Relaxed structures from a DFT study of one Mo atom on free-standing monolayer 1H-MoS2 with Nb in place of one Mo

They can include metastable forms and reference structures, such as a clean host or a free molecule. Learned potentials proposed many of the starting structures, and made any amorphous part.

A slab (Mo27NbS54, net moment 3 μB), relaxed in r2SCAN+rVV10:
82
Lattice="14.2758 8.2421 0 -14.2758 8.2421 0 0 0 17" pbc="T T F"
S -12.015 7.187 6.626
S 12.012 7.187 6.626
S -0.001 13.008 6.844
Mo -0.001 15.563 6.909
S -3.162 7.321 7.023
S -0.001 7.306 6.997
S 3.159 7.322 7.024
S -4.79 10.059 7.037
S -1.599 10.094 6.959
S 1.596 10.094 6.959
S 4.787 10.059 7.038
S -3.331 12.765 6.963
S 3.328 12.765 6.963
S 3.208 1.852 7.069
S -1.582 4.525 7.06
S 1.58 4.525 7.06
S -7.86 4.571 7.055
S -4.746 4.58 7.063
S 4.744 4.58 7.063
S 7.858 4.572 7.055
S -9.321 7.34 7.067
S -6.291 7.321 7.068
S 6.289 7.321 7.068
S 9.318 7.34 7.068
S -7.915 10.079 7.078
S 7.913 10.079 7.078
S 11.065 10.094 7.069
S -0.001 1.561 7.206
Mo -1.773 13.785 8.414
Mo 1.77 13.785 8.414
Mo -1.568 8.267 8.541
Mo 1.566 8.267 8.542
Mo -3.185 10.99 8.547
Mo 3.183 10.99 8.548
Mo -0.001 11.068 8.455
Mo -1.619 2.715 8.649
Mo 1.616 2.715 8.649
Mo -4.775 2.76 8.632
Mo 4.773 2.76 8.631
Mo -9.437 5.483 8.594
Mo -6.305 5.498 8.632
Mo -3.152 5.503 8.6
Mo -0.001 5.487 8.586
Mo 3.15 5.503 8.6
Mo 6.303 5.498 8.632
Mo 9.435 5.483 8.594
Mo -4.72 8.243 8.606
Mo 4.718 8.243 8.607
Mo -10.95 8.25 8.581
Mo -7.837 8.251 8.648
Mo 7.834 8.251 8.649
Mo 10.947 8.25 8.581
Mo -6.348 10.997 8.622
Mo 6.346 10.997 8.623
Nb -0.001 16.46 9.118
S -0.001 12.957 9.906
S -3.112 7.354 10.14
S -0.001 7.355 10.11
S 3.109 7.354 10.141
S -4.722 10.085 10.15
S -1.528 10.143 10.059
S 1.526 10.143 10.059
S -3.194 12.814 10.094
S 3.192 12.814 10.094
S -7.901 4.578 10.185
S -4.723 4.595 10.183
S -1.586 4.595 10.158
S 1.584 4.595 10.158
S 4.721 4.595 10.183
S 7.898 4.578 10.185
S -12.435 7.218 10.198
S 12.433 7.218 10.198
S -9.417 7.317 10.172
S -6.266 7.328 10.199
S 6.264 7.328 10.199
S 9.415 7.317 10.173
S -11.061 10.06 10.178
S -7.906 10.093 10.198
S 4.72 10.086 10.15
S 7.904 10.093 10.198
S 11.059 10.06 10.178
S -0.001 2.035 10.374

A slab (Mo27NbS54, net moment 5 μB), relaxed in r2SCAN+rVV10:
82
Lattice="14.2758 8.2421 0 -14.2758 8.2421 0 0 0 17" pbc="T T F"
Mo 11.095 8.243 6.155
S 9.425 7.269 7.649
S -1.534 15.495 7.629
S -3.173 1.918 7.652
S 0.019 1.879 7.679
S -4.769 4.598 7.71
S -1.577 4.613 7.708
S 1.596 4.595 7.718
S 4.751 4.571 7.722
S -12.63 7.297 7.692
S -9.502 7.316 7.724
S -6.347 7.32 7.724
S -3.174 7.326 7.72
S 0.003 7.332 7.724
S 3.164 7.327 7.723
S 6.31 7.313 7.708
S -11.094 10.068 7.723
S -7.938 10.057 7.725
S -4.77 10.051 7.718
S -1.586 10.057 7.718
S 1.588 10.065 7.724
S 4.749 10.068 7.718
S 7.91 10.076 7.698
S -6.37 12.786 7.709
S -3.185 12.779 7.695
S 0.017 12.79 7.711
S 3.182 12.805 7.72
S 6.341 12.82 7.719
Mo -1.576 2.772 9.247
Mo 7.903 8.239 9.248
Mo 11.082 8.23 9.2
Mo 9.499 10.994 9.248
Mo -4.771 13.703 9.247
Mo -1.598 13.694 9.244
Mo 1.599 2.764 9.268
Mo -6.347 5.489 9.277
Mo -3.174 5.495 9.271
Mo 0.004 5.503 9.277
Mo 3.174 5.5 9.281
Mo 6.339 5.486 9.271
Nb -14.257 8.248 9.251
Mo -11.08 8.234 9.278
Mo -7.926 8.229 9.285
Mo -4.761 8.23 9.281
Mo -1.588 8.236 9.28
Mo 1.585 8.241 9.284
Mo 4.75 8.238 9.277
Mo -9.517 10.983 9.281
Mo -6.352 10.972 9.277
Mo -3.182 10.969 9.267
Mo -0.001 10.977 9.276
Mo 3.175 10.981 9.28
Mo 6.339 10.984 9.267
Mo 1.595 13.714 9.27
Mo 4.762 13.727 9.281
S -0.002 1.868 10.835
S -4.759 4.563 10.824
S -1.587 4.578 10.825
S 1.59 4.584 10.835
S 4.76 4.576 10.835
S -9.509 7.315 10.842
S -6.342 7.313 10.841
S -3.173 7.317 10.836
S -0.002 7.326 10.84
S 3.172 7.327 10.841
S 6.344 7.322 10.825
S 9.518 7.323 10.768
S 12.638 7.306 10.784
S 11.105 10.049 10.761
S -11.106 10.07 10.83
S -7.934 10.064 10.84
S -4.762 10.062 10.834
S -1.593 10.069 10.832
S 1.584 10.072 10.839
S 4.762 10.069 10.834
S 7.931 10.063 10.814
S -6.345 12.811 10.824
S -3.183 12.806 10.814
S -0.01 12.817 10.819
S 3.174 12.81 10.836
S 6.346 12.808 10.834
S 1.613 15.547 10.845

A slab (Mo27NbS54, net moment 3 μB), relaxed in r2SCAN+rVV10:
82
Lattice="14.2758 8.2421 0 -14.2758 8.2421 0 0 0 17" pbc="T T F"
S -1.333 15.389 6.742
S -3.141 2.192 6.774
S 9.184 7.109 6.779
S 0.012 1.883 6.947
S -4.775 4.643 6.948
S 1.592 4.596 6.937
S 4.728 4.557 6.936
S -1.552 4.68 6.942
S -12.594 7.29 6.928
S -9.492 7.304 6.937
S -6.343 7.335 6.936
S 3.151 7.323 6.935
S 6.257 7.3 6.943
S -3.171 7.357 6.934
S 0.006 7.361 6.936
S -7.957 10.043 6.936
S -11.104 10.065 6.941
S -4.768 10.061 6.939
S -1.585 10.074 6.939
S 1.606 10.068 6.937
S 4.767 10.067 6.94
S -6.412 12.736 6.944
S 3.202 12.797 6.935
S 6.355 12.811 6.94
S 7.941 10.06 6.971
S -3.185 12.795 6.965
S 0.039 12.767 6.952
Mo 11.052 8.242 7.413
Mo -4.742 2.815 8.5
Mo 1.604 2.77 8.499
Mo -1.564 2.867 8.5
Mo -6.353 5.52 8.499
Mo 0.025 5.547 8.499
Mo 3.162 5.497 8.499
Mo 6.293 5.457 8.499
Mo -3.167 5.552 8.5
Nb -14.215 8.212 8.5
Mo -11.055 8.231 8.499
Mo -7.928 8.226 8.499
Mo -4.76 8.246 8.499
Mo 4.718 8.234 8.499
Mo 7.847 8.184 8.5
Mo -1.586 8.258 8.499
Mo 1.589 8.251 8.499
Mo -6.379 10.938 8.499
Mo -9.531 10.973 8.499
Mo -3.181 10.971 8.499
Mo 0.021 10.96 8.499
Mo 3.192 10.979 8.499
Mo 6.352 10.981 8.499
Mo -4.838 13.656 8.5
Mo -1.548 13.687 8.5
Mo 1.633 13.698 8.499
Mo 4.776 13.718 8.499
Mo 11.052 8.243 9.59
S 7.94 10.06 10.028
S -3.185 12.795 10.034
S 0.039 12.767 10.047
S 0.013 1.883 10.053
S -4.775 4.643 10.052
S 1.593 4.596 10.062
S 4.728 4.557 10.063
S -1.552 4.681 10.058
S -12.594 7.29 10.071
S -9.492 7.304 10.061
S -6.344 7.335 10.062
S 3.151 7.323 10.063
S 6.256 7.299 10.055
S -3.171 7.357 10.064
S 0.006 7.361 10.063
S -7.957 10.043 10.062
S -11.104 10.065 10.057
S -4.768 10.061 10.06
S -1.585 10.074 10.059
S 1.607 10.068 10.061
S 4.766 10.067 10.059
S -6.412 12.736 10.054
S 3.202 12.797 10.064
S 6.354 12.811 10.059
S -3.141 2.193 10.227
S 9.183 7.109 10.221
S -1.333 15.388 10.258

A slab (Mo27NbS54, net moment 3 μB), relaxed in r2SCAN+rVV10:
82
Lattice="14.2758 8.2421 0 -14.2758 8.2421 0 0 0 17" pbc="T T F"
S 12.673 7.644 6.742
S -3.515 12.647 6.778
S 0.341 12.674 6.774
S 3.176 1.842 6.942
S 0.029 1.94 6.929
S -7.885 4.573 6.937
S -4.741 4.606 6.938
S -1.58 4.623 6.936
S 1.592 4.618 6.938
S 4.731 4.578 6.937
S 7.835 4.569 6.944
S -12.626 7.318 6.947
S -9.488 7.329 6.937
S -6.347 7.316 6.936
S -3.162 7.343 6.94
S 0.008 7.347 6.941
S 3.193 7.329 6.937
S 6.342 7.331 6.939
S -4.814 10.017 6.943
S 1.647 10.034 6.948
S -7.954 10.064 6.936
S 4.799 10.065 6.935
S 7.944 10.081 6.94
S 3.291 12.806 6.942
S -3.187 1.9 6.953
S 9.501 7.335 6.965
S -1.581 10.095 6.971
Mo -1.599 13.699 7.41
Nb 0.017 0.074 8.5
Mo 4.749 2.749 8.5
Mo -4.761 2.787 8.5
Mo -1.585 2.815 8.5
Mo 1.612 2.801 8.5
Mo -9.447 5.496 8.5
Mo -6.324 5.499 8.5
Mo -3.159 5.524 8.5
Mo 0.005 5.526 8.5
Mo 3.172 5.512 8.5
Mo 6.295 5.497 8.5
Mo 9.419 5.472 8.499
Mo -7.923 8.239 8.5
Mo -4.774 8.218 8.5
Mo 1.616 8.229 8.5
Mo 4.774 8.245 8.5
Mo -11.063 8.252 8.5
Mo -1.577 8.259 8.5
Mo 7.923 8.251 8.5
Mo 11.091 8.308 8.5
Mo -6.392 10.97 8.499
Mo -3.253 10.952 8.499
Mo 0.08 10.976 8.5
Mo 3.237 10.972 8.5
Mo 6.371 10.988 8.5
Mo 1.714 13.703 8.5
Mo -1.599 13.7 9.588
S -3.187 1.9 10.048
S 9.501 7.335 10.034
S -1.581 10.096 10.028
S 3.177 1.842 10.058
S 0.029 1.939 10.072
S -7.885 4.573 10.064
S -4.741 4.606 10.062
S -1.58 4.624 10.065
S 1.592 4.618 10.063
S 4.731 4.578 10.063
S 7.835 4.569 10.055
S -12.626 7.318 10.053
S -9.487 7.33 10.063
S -6.346 7.316 10.064
S -3.162 7.344 10.06
S 0.008 7.347 10.059
S 3.193 7.329 10.063
S 6.342 7.33 10.061
S -4.814 10.018 10.055
S 1.647 10.034 10.052
S -7.954 10.064 10.063
S 4.799 10.065 10.065
S 7.944 10.081 10.06
S 3.291 12.806 10.058
S -3.515 12.648 10.221
S 0.341 12.674 10.225
S 12.673 7.643 10.258

A slab (Mo27NbS54, net moment 3 μB), relaxed in r2SCAN+rVV10:
82
Lattice="14.2758 8.2421 0 -14.2758 8.2421 0 0 0 17" pbc="T T F"
S -3.836 12.673 6.625
S 0.672 12.674 6.616
S -1.583 10.291 6.87
Mo -1.584 12.917 6.912
S -1.579 4.598 7.04
S -3.176 7.371 6.999
S 0.022 7.372 7.001
S -4.901 10.034 7.008
S 1.742 10.035 7.007
S 0.009 1.861 7.081
S 3.171 1.861 7.108
S -7.87 4.598 7.106
S -4.74 4.601 7.065
S 1.591 4.612 7.07
S 4.716 4.6 7.113
S 7.75 4.615 7.1
S -6.359 7.334 7.079
S 3.208 7.34 7.081
S -12.618 7.361 7.072
S -9.478 7.355 7.11
S 6.328 7.353 7.112
S 9.477 7.367 7.083
S -7.989 10.09 7.096
S 4.835 10.089 7.089
S 7.948 10.099 7.097
S 11.116 10.061 7.097
S 3.371 12.852 7.093
S -1.597 15.357 7.193
Mo -3.326 11.062 8.448
Mo 0.164 11.064 8.444
Mo -1.578 8.345 8.493
Mo -4.734 2.778 8.636
Mo -1.586 2.784 8.627
Mo 1.583 2.798 8.646
Mo -6.299 5.519 8.648
Mo -3.146 5.55 8.585
Mo 9.408 5.518 8.591
Mo -0.009 5.552 8.588
Mo -4.755 8.267 8.592
Mo 1.602 8.272 8.592
Mo -6.407 11.004 8.63
Mo 3.255 11.003 8.625
Mo 1.712 13.747 8.584
Mo 4.734 2.775 8.674
Mo -9.423 5.527 8.68
Mo 3.147 5.53 8.653
Mo 6.27 5.53 8.686
Nb -14.239 8.244 8.682
Mo 11.064 8.23 8.665
Mo -11.063 8.27 8.663
Mo -7.915 8.271 8.662
Mo 4.767 8.276 8.662
Mo 7.92 8.271 8.659
Mo 6.388 11.015 8.667
Mo -1.587 13.773 9.051
S -1.578 10.227 9.949
S -3.102 7.421 10.103
S -0.052 7.424 10.104
S -4.755 10.103 10.128
S 1.599 10.109 10.124
S -3.166 1.864 10.187
S 0.001 1.912 10.22
S 3.148 1.863 10.217
S -7.854 4.603 10.234
S -4.692 4.627 10.181
S -1.581 4.643 10.155
S 1.541 4.643 10.189
S 4.7 4.607 10.24
S 7.873 4.6 10.198
S -12.613 7.307 10.224
S 9.482 7.326 10.203
S -9.477 7.364 10.234
S -6.295 7.36 10.193
S 3.144 7.372 10.196
S 6.331 7.37 10.235
S -7.944 10.098 10.224
S 4.792 10.102 10.221
S 7.972 10.105 10.215
S -3.343 12.761 10.186
S 0.182 12.769 10.167
S 3.249 12.838 10.192
S 12.656 7.503 10.384
